Relaxed crystal structures

Sr3Fe2O4Cl2 (I4/mmm), relaxed in r2SCAN+rVV10:
{"group": "I4/mmm", "cell": {"a": 3.973, "c": 22.615}, "sites": [["Sr", "2a", 0, 0, 0], ["Sr", "4e", 0, 0, 0.1526], ["Fe", "4e", 0, 0, 0.4274], ["O", "8g", 0, 0.5, 0.0784], ["Cl", "4e", 0, 0, 0.2949]]}

Ni3FeO4 (I4/mmm), relaxed in r2SCAN+rVV10:
{"group": "I4/mmm", "cell": {"a": 4.233, "c": 8.294}, "sites": [["Fe", "2a", 0, 0, 0], ["Ni", "2b", 0, 0, 0.5], ["Ni", "4d", 0, 0.5, 0.25], ["O", "4c", 0, 0.5, 0], ["O", "4e", 0, 0, 0.2504]]}

LiNi2FeO4 (I4/mmm), relaxed in r2SCAN+rVV10:
{"group": "I4/mmm", "cell": {"a": 4.105, "c": 8.309}, "sites": [["Fe", "2a", 0, 0, 0], ["Li", "2b", 0, 0, 0.5], ["Ni", "4d", 0, 0.5, 0.25], ["O", "4c", 0, 0.5, 0], ["O", "4e", 0, 0, 0.2416]]}

Li2NiFe2O5 (I4/mmm), relaxed in r2SCAN+rVV10:
{"group": "I4/mmm", "cell": {"a": 2.914, "c": 20.609}, "sites": [["Ni", "2a", 0, 0, 0], ["Fe", "4e", 0, 0, 0.1884], ["Li", "4e", 0, 0, 0.4081], ["O", "2b", 0, 0, 0.5], ["O", "4e", 0, 0, 0.1006], ["O", "4e", 0, 0, 0.2963]]}

SrFe2As2 (I4/mmm), relaxed in r2SCAN+rVV10:
{"group": "I4/mmm", "cell": {"a": 3.953, "c": 12.564}, "sites": [["Sr", "2a", 0, 0, 0], ["Fe", "4d", 0, 0.5, 0.25], ["As", "4e", 0, 0, 0.3618]]}
